Relaxed crystal structures

Ga8BiAs7 (F-43m), relaxed in r2SCAN:
{"group": "F-43m", "cell": {"a": 11.507}, "sites": [["Ga", "16e", 0.1312, 0.1312, 0.1312], ["Ga", "16e", 0.6246, 0.6246, 0.6246], ["Bi", "4a", 0, 0, 0], ["As", "4b", 0.5, 0.5, 0.5], ["As", "24g", 0.0001, 0.25, 0.25]]}

LaPdBi (F-43m), relaxed in r2SCAN:
{"group": "F-43m", "cell": {"a": 6.924}, "sites": [["La", "4a", 0, 0, 0], ["Pd", "4c", 0.25, 0.25, 0.25], ["Bi", "4b", 0.5, 0.5, 0.5]]}

MgIn2Te4 (I-4), relaxed in r2SCAN:
{"group": "I-4", "cell": {"a": 6.346, "c": 12.575}, "sites": [["Mg", "2a", 0, 0, 0], ["In", "2b", 0, 0, 0.5], ["In", "2c", 0, 0.5, 0.25], ["Te", "8g", 0.2309, 0.2691, 0.6344]]}

Sc4GeTe4 (C2/m), relaxed in r2SCAN:
{"group": "C2/m", "cell": {"a": 13.691, "b": 4.079, "c": 10.085, "beta": 120.32}, "sites": [["Sc", "4i", 0.1915, 0, 0.2882], ["Sc", "4i", 0.4112, 0, 0.0923], ["Ge", "2a", 0, 0, 0], ["Te", "4i", 0.1955, 0, 0.8005], ["Te", "4i", 0.3973, 0, 0.5987]]}

MgSnAs2 (I-42d), relaxed in r2SCAN:
{"group": "I-42d", "cell": {"a": 6.092, "c": 11.921}, "sites": [["Mg", "4a", 0, 0, 0], ["Sn", "4b", 0, 0, 0.5], ["As", "8d", 0.2502, 0.25, 0.125]]}

CdSnAs2 (I-42d), relaxed in r2SCAN:
{"group": "I-42d", "cell": {"a": 6.143, "c": 12.029}, "sites": [["Cd", "4a", 0, 0, 0], ["Sn", "4b", 0, 0, 0.5], ["As", "8d", 0.2545, 0.25, 0.125]]}
